Relaxed crystal structures

SrAl2S4 (I-4), relaxed in r2SCAN+rVV10:
{"group": "I-4", "cell": {"a": 6.48, "c": 7.938}, "sites": [["Sr", "2a", 0, 0, 0], ["Al", "2b", 0, 0, 0.5], ["Al", "2c", 0, 0.5, 0.25], ["S", "8g", 0.2745, 0.3172, 0.1551]]}

BaAl2S4 (I-4), relaxed in r2SCAN+rVV10:
{"group": "I-4", "cell": {"a": 6.658, "c": 8.189}, "sites": [["Ba", "2a", 0, 0, 0], ["Al", "2b", 0, 0, 0.5], ["Al", "2c", 0, 0.5, 0.25], ["S", "8g", 0.2723, 0.3339, 0.1522]]}

MgAl2S4 (I-42d), relaxed in r2SCAN:
{"group": "I-42d", "cell": {"a": 9.601, "c": 7.261}, "sites": [["Mg", "4a", 0, 0, 0], ["Al", "8d", 0.102, 0.25, 0.125], ["S", "16e", 0.2245, 0.452, 0.119]]}

MgAl2S4 (I-42d), relaxed in r2SCAN:
{"group": "I-42d", "cell": {"a": 8.67, "c": 7.717}, "sites": [["Mg", "4b", 0, 0, 0.5], ["Al", "8d", 0.0962, 0.25, 0.125], ["S", "16e", 0.2364, 0.4708, 0.1184]]}
